Relaxed structures from a DFT study of interstitial O in a stack of amorphous Al2O3 between W(110) electrodes

They can include metastable forms and reference structures, such as a clean host or a free molecule. Learned potentials proposed many of the starting structures, and made any amorphous part.

A periodic cell (Al66O100W80), relaxed in r2SCAN:
246
Lattice="10.3903 0 0 -0.9665 10.9352 0 0.3801 0.9624 27.1778" pbc="T T T"
W 9.949 0.818 0.009
W 1.861 2.987 0.047
W 2.076 0.22 0.055
W 4.335 5.025 0.147
W 6.815 7.12 0.088
W 1.322 8.52 0.085
W 9.166 9.037 0.073
W 6.425 9.87 0.095
W 5.989 0.621 2.243
W 3.359 1.277 2.246
W 0.683 1.979 2.198
W 8.425 2.655 2.156
W 5.773 3.343 2.236
W 3.08 4.002 2.229
W 0.417 4.742 2.17
W 8.185 5.383 2.162
W 2.859 6.786 2.219
W 0.197 7.431 2.202
W 7.942 8.113 2.243
W 2.617 9.492 2.217
W 7.685 10.863 2.211
W 5.523 6.091 2.265
W 5.252 8.819 2.258
W -0.056 10.183 2.269
W 7.204 1.628 4.448
W 4.544 2.325 4.449
W 1.877 3.01 4.448
W 9.607 3.694 4.432
W 6.971 4.363 4.433
W 1.632 5.746 4.436
W 2.124 0.272 4.463
W 9.848 0.965 4.468
W 4.288 5.071 4.452
W 9.362 6.433 4.462
W 6.713 7.108 4.466
W 4.048 7.804 4.466
W 1.393 8.473 4.47
W 9.123 9.164 4.476
W 6.474 9.835 4.48
W 3.809 10.526 4.487
W 5.742 3.345 6.647
W 6.019 0.612 6.722
W 3.326 1.294 6.709
W 0.683 1.978 6.699
W 8.416 2.672 6.696
W 3.093 4.02 6.656
W 0.424 4.731 6.662
W 8.14 5.437 6.664
W 5.495 6.07 6.67
W 2.826 6.77 6.702
W 0.17 7.462 6.715
W 7.921 8.155 6.734
W 5.279 8.82 6.732
W 2.606 9.507 6.713
W -0.049 10.175 6.722
W 7.691 10.862 6.726
W 9.556 3.783 8.782
W 1.685 5.687 8.814
W 9.849 0.873 8.903
W 7.139 1.691 8.88
W 4.533 2.23 8.898
W 1.86 3.082 8.874
W 6.937 4.316 8.881
W 4.268 5.009 8.881
W 9.42 6.464 8.918
W 4.083 7.646 8.912
W 1.465 8.487 8.948
W 3.832 10.471 8.932
W 1.148 11.172 8.897
W 6.766 7.1 8.964
W 9.104 9.183 8.985
W 6.459 9.785 9.03
O 0.142 2.532 10.096
O 2.849 1.834 10.242
O 0.837 6.924 10.31
O 2.191 10.064 10.313
O 8.191 0.552 10.381
O 5.011 9.968 10.512
Al 5.655 3.465 11.11
Al 8.068 5.012 11.143
Al 5.254 6.43 11.136
Al 7.82 7.745 11.257
O 8.673 9.292 11.295
Al 2.14 7.029 11.608
Al 6.209 0.433 11.67
Al 0.029 2.805 11.816
Al 2.904 2.06 12.02
O 6.33 4.999 12.098
Al 2.204 10.161 12.061
Al 8.111 10.735 12.146
O 6.31 2.162 12.193
O 9.341 4.108 12.184
O 3.682 6.1 12.151
O 8.732 6.485 12.158
O 1.661 3.301 12.28
O 4.154 3.326 12.362
O 2.079 0.54 12.5
O 9.973 1.284 12.492
O 6.195 7.469 12.57
O 3.653 11.044 12.579
O 1.292 5.886 12.722
O 1.702 8.559 12.659
O 6.437 10.421 12.68
Al 2.726 4.684 12.894
Al 9.989 5.566 12.99
Al 5.953 8.969 13.526
Al 5.342 2.577 13.717
Al 6.165 5.814 13.678
Al 0.811 0.575 13.78
O 8.927 10.285 13.893
O 4.347 9.256 14.219
Al 0.953 8.505 14.328
O 3.804 1.722 14.42
Al 3.854 11.062 14.521
O 6.232 1.207 14.588
O 0.923 2.2 14.616
O 5.661 4.149 14.583
O 2.922 4.347 14.63
O 9.984 5.102 14.699
O 4.92 6.591 14.784
O 0.991 10.23 14.829
O 8.255 3.079 14.936
O 7.481 5.971 14.909
O 9.766 7.832 14.942
O 6.978 8.588 14.913
Al 9.982 3.346 15.084
Al 8.603 9.214 15.237
O 2.152 7.686 15.31
Al 3.881 7.932 15.324
Al 2.636 2.644 15.429
Al 7.533 1.553 15.769
Al 7.092 4.248 15.815
Al 9.15 6.304 15.835
Al 4.195 4.952 15.859
Al 6.347 7.216 16.002
O 3.436 10.566 16.276
O 9.274 1.271 16.416
Al 1.656 10.49 16.513
O 2.051 1.233 16.708
O 0.38 3.438 16.728
O 4.981 8.312 16.701
O 6.635 2.773 16.765
O 3.598 3.437 16.778
O 5.886 5.441 16.786
O 6.241 10.952 16.757
O 3.302 6.16 16.931
O 8.807 9.662 16.934
O 8.38 4.917 17.072
Al 1.729 7.187 17.074
O 7.768 7.28 17.15
Al 0.417 1.716 17.175
O 0.18 6.213 17.178
Al 4.875 10 17.26
O 1.311 8.985 17.352
Al 9.973 4.606 17.752
Al 7.791 11.048 17.769
Al 6.973 5.782 18.214
Al 8.522 8.503 18.319
Al 6.463 2.556 18.449
Al 3.429 3.108 18.481
O 10.384 0.863 18.682
Al 3.801 6.359 18.681
O 2.366 7.378 18.839
O 7.809 1.483 18.904
O 4.798 2.014 18.913
O 5.519 6.741 19.031
O 7.412 9.737 19.005
O 4.72 10.238 19.018
O 9.802 3.731 19.235
O 6.672 4.215 19.154
Al 1.442 8.893 19.211
O 1.862 10.736 19.159
O 1.939 2.577 19.297
O 3.553 4.691 19.294
O -0.315 8.329 19.323
O 7.992 6.965 19.609
Al 1.443 0.887 19.734
Al 3.591 11.367 19.794
Al 8.92 2.167 20.158
Al 6.311 10.467 20.252
Al 0.772 3.758 20.459
Al 9.603 7.059 20.455
Al 6.362 7.295 20.459
Al 6.531 4.147 20.914
O 0.139 5.56 20.912
Al 3.596 4.732 21.091
O 1.843 8.804 21.062
O 5.103 11.675 21.099
O 10.4 2.34 21.168
O 6.122 8.865 21.229
O 7.675 11.494 21.196
O 3.652 0.77 21.325
O 7.702 2.942 21.291
O 3.728 6.441 21.254
O 0.132 10.97 21.261
O 4.913 3.575 21.426
O 6.619 5.836 21.48
O 2.162 3.873 21.618
Al 1.651 10.364 21.917
Al 2.75 7.617 22.068
Al 4.762 1.893 22.167
O 9.491 7.514 22.161
Al 10.295 0.912 22.342
Al 7.416 1.365 22.37
Al -0.042 5.922 22.701
O 3.865 8.832 22.796
Al 7.188 6.079 23.128
Al 5.747 9.058 23.062
O 8.673 5.15 23.21
O 1.565 6.726 23.164
O 6.092 2.111 23.342
Al 2.085 3.24 23.305
O 6.385 10.693 23.41
O 1.176 1.681 23.483
O 8.931 1.897 23.474
O 7.194 7.852 23.461
Al 8.909 8.527 23.538
O 9.027 10.312 23.474
O 3.596 2.077 23.632
O 1.842 10.259 23.671
O 0.526 4.383 23.755
O 3.079 4.585 24.03
Al 9.218 3.644 24.077
O 5.768 5.707 24.065
Al 3.416 9.526 24.432
Al 7.743 11.085 24.502
Al 1.358 11.756 24.585
Al 1.81 5.685 24.667
Al 5.079 1.98 24.82
O 5.103 8.675 24.798
O 9.652 7.63 24.861
Al 4.554 4.72 25.049
O 3.999 11.12 25.049
Al 5.762 7.095 25.272
O 8.471 4.043 25.693
O 2.771 8.548 25.824
O 7.836 9.75 25.828
O 8.581 1.317 25.91
W 9.842 7.326 26.71
W 7.566 2.65 27.126
W 10.03 4.602 27.142
W 2.038 6.652 27.095
W 4.205 11.421 27.139
W 4.995 3.214 27.161
W 7.369 5.401 27.167
W 4.473 8.706 27.169

A periodic cell (Al66O99W80), relaxed in r2SCAN:
245
Lattice="10.3903 0 0 -0.9665 10.9352 0 0.3801 0.9624 27.1778" pbc="T T T"
W 9.99 0.809 0.03
W 7.033 4.429 0.009
W 2.113 0.21 0.069
W 1.908 2.977 0.061
W 6.858 7.111 0.106
W 1.359 8.51 0.11
W 9.204 9.026 0.091
W 6.463 9.864 0.111
W 4.383 5.023 0.167
W 0.736 1.968 2.217
W 8.471 2.646 2.179
W 0.466 4.727 2.185
W 8.234 5.372 2.181
W 2.907 6.773 2.241
W 0.244 7.416 2.224
W 2.666 9.481 2.235
W 7.733 10.854 2.231
W 6.038 0.613 2.266
W 3.412 1.266 2.262
W 5.821 3.336 2.257
W 3.134 3.993 2.252
W 5.571 6.085 2.285
W 7.987 8.104 2.263
W 5.299 8.811 2.276
W -0.008 10.172 2.289
W 2.182 0.26 4.481
W 9.9 0.955 4.491
W 7.257 1.618 4.47
W 4.597 2.312 4.479
W 1.931 2.994 4.47
W 9.666 3.678 4.457
W 7.02 4.351 4.463
W 4.341 5.059 4.482
W 1.691 5.729 4.461
W 9.418 6.411 4.48
W 6.764 7.094 4.486
W 4.1 7.79 4.494
W 1.448 8.46 4.489
W 9.176 9.151 4.493
W 6.52 9.826 4.508
W 3.866 10.515 4.508
W 3.392 1.29 6.723
W 0.754 1.961 6.735
W 8.475 2.654 6.736
W 5.813 3.339 6.687
W 3.163 4.003 6.691
W 0.487 4.696 6.697
W 8.2 5.413 6.683
W 5.545 6.068 6.716
W 2.877 6.762 6.742
W 0.22 7.43 6.715
W 7.966 8.131 6.738
W 2.651 9.476 6.729
W 0.004 10.162 6.732
W 7.738 10.859 6.742
W 6.066 0.602 6.764
W 5.322 8.809 6.767
W 9.613 3.737 8.828
W 1.749 5.632 8.834
W 9.916 0.882 8.943
W 7.227 1.708 8.944
W 4.592 2.24 8.932
W 1.956 3.009 8.939
W 7.02 4.344 8.92
W 4.344 5.008 8.905
W 9.467 6.446 8.941
W 9.183 9.184 8.913
W 3.843 10.442 8.925
W 6.836 7.138 8.967
W 4.017 7.655 9.042
W 1.471 8.516 9.037
W 6.552 9.778 9.023
W 1.268 11.121 8.954
O 0.256 2.497 10.129
O 0.726 6.752 10.221
O 3.001 1.692 10.292
O 8.329 0.522 10.391
O 5.044 10.03 10.451
Al 5.256 6.67 11.14
Al 5.904 3.448 11.219
Al 8.336 4.943 11.287
Al 8.021 7.779 11.308
Al 2.007 7.263 11.449
Al 0.478 9.733 11.403
O 8.968 9.389 11.518
Al 6.173 0.441 11.672
Al 0.318 2.729 11.869
O 9.021 6.505 12.102
Al 3.178 1.607 12.194
O 6.592 2.099 12.197
O 9.731 4.131 12.167
O 6.821 4.753 12.213
Al 8.052 10.836 12.21
O 1.974 3.063 12.286
O 4.382 3.166 12.298
O 4.431 5.72 12.422
O 0.881 11.215 12.381
O 9.929 1.351 12.545
O 1.7 5.814 12.501
O 6.364 7.501 12.474
O 3.627 11.342 12.5
O 1.065 8.421 12.584
O 6.401 10.374 12.623
Al 3.048 4.51 12.774
Al -0.035 5.614 12.915
Al 5.987 5.67 13.544
Al 5.931 8.932 13.485
Al 5.449 2.497 13.658
Al 0.757 0.568 13.823
O 8.788 10.377 13.983
O 4.275 9.239 14.071
O 3.666 1.666 14.313
Al 0.805 8.566 14.345
Al 3.758 11.03 14.388
O 6.176 1.154 14.608
O 0.893 2.228 14.591
O 5.626 4.083 14.565
O 2.958 4.312 14.559
O 10.062 5.179 14.617
O 4.892 6.613 14.775
O 8.244 3.09 14.912
O 7.4 5.958 14.87
O 6.896 8.605 14.914
O 0.867 10.271 14.863
Al 9.966 3.409 15.004
O 9.651 7.884 14.989
O 2.074 7.728 15.24
Al 3.817 7.954 15.247
Al 8.494 9.253 15.289
Al 2.598 2.657 15.37
Al 9.082 6.305 15.742
Al 7.508 1.546 15.765
Al 7.054 4.258 15.767
Al 4.155 4.941 15.822
Al 6.277 7.188 15.938
O 3.375 10.554 16.188
O 9.22 1.262 16.434
Al 1.605 10.515 16.502
O 1.994 1.255 16.717
O 6.62 2.778 16.745
O 3.548 3.427 16.745
O 0.313 3.465 16.683
O 4.882 8.322 16.653
O 5.806 5.415 16.768
O 6.193 10.951 16.767
O 3.218 6.148 16.873
O 8.335 4.942 17.023
Al 1.672 7.202 17.027
O 8.744 9.667 16.98
O 0.123 6.238 17.141
Al 0.355 1.749 17.162
O 7.64 7.292 17.165
Al 4.802 10.007 17.215
O 1.281 8.998 17.339
Al 9.923 4.636 17.716
Al 7.734 11.052 17.787
Al 6.906 5.795 18.168
Al 8.447 8.489 18.334
Al 6.428 2.565 18.425
Al 3.385 3.114 18.451
Al 3.759 6.36 18.597
O 10.326 0.918 18.701
O 2.33 7.375 18.812
O 7.756 1.486 18.915
O 4.758 2.024 18.895
O 5.463 6.743 19.018
O 7.366 9.746 19.035
O 4.661 10.246 18.993
O 6.644 4.226 19.132
O 9.782 3.757 19.21
Al 1.406 8.886 19.193
O 1.815 10.742 19.152
O 1.914 2.592 19.307
O 3.518 4.706 19.264
O -0.353 8.333 19.325
O 7.947 6.993 19.621
Al 1.406 0.901 19.723
Al 3.537 11.374 19.764
Al 8.903 2.17 20.138
Al 6.265 10.476 20.255
Al 0.745 3.776 20.444
Al 6.304 7.297 20.448
Al 9.561 7.071 20.459
Al 6.509 4.149 20.891
O 0.103 5.572 20.917
Al 3.576 4.739 21.059
O 1.827 8.805 21.063
O 5.08 11.679 21.109
O 10.368 2.369 21.173
O 6.083 8.864 21.244
O 7.657 11.505 21.205
O 3.631 0.771 21.317
O 7.682 2.952 21.284
O 3.718 6.435 21.298
O 0.11 10.989 21.26
O 4.888 3.574 21.407
O 6.588 5.837 21.473
O 2.139 3.897 21.616
Al 1.628 10.369 21.91
Al 4.751 1.89 22.149
Al 2.73 7.617 22.077
O 9.455 7.517 22.175
Al 10.268 0.926 22.332
Al 7.401 1.378 22.365
Al -0.066 5.928 22.698
O 3.849 8.821 22.828
Al 7.159 6.073 23.114
Al 5.725 9.064 23.071
O 8.648 5.153 23.221
O 1.537 6.729 23.178
O 6.072 2.117 23.34
Al 2.068 3.249 23.294
O 6.37 10.697 23.424
O 1.153 1.695 23.488
O 8.907 1.904 23.485
O 7.168 7.842 23.503
O 9.014 10.315 23.479
O 3.58 2.076 23.631
Al 8.892 8.53 23.556
O 1.831 10.268 23.673
O 0.504 4.393 23.768
Al 9.201 3.648 24.075
O 3.049 4.574 24.07
O 5.752 5.71 24.079
Al 3.4 9.529 24.447
Al 7.736 11.091 24.505
Al 1.344 11.77 24.576
Al 1.772 5.681 24.674
Al 5.064 1.981 24.816
O 5.1 8.688 24.833
O 9.658 7.642 24.88
Al 4.539 4.729 25.064
O 3.991 11.123 25.067
Al 5.807 7.113 25.266
O 8.502 4.04 25.716
O 2.786 8.531 25.843
O 7.863 9.748 25.843
O 8.631 1.315 25.929
W 9.877 7.323 26.72
W 7.612 2.645 27.147
W 2.089 6.646 27.105
W 4.247 11.414 27.148
W 5.039 3.21 27.174
W 10.08 4.592 27.159
W 4.511 8.703 27.17
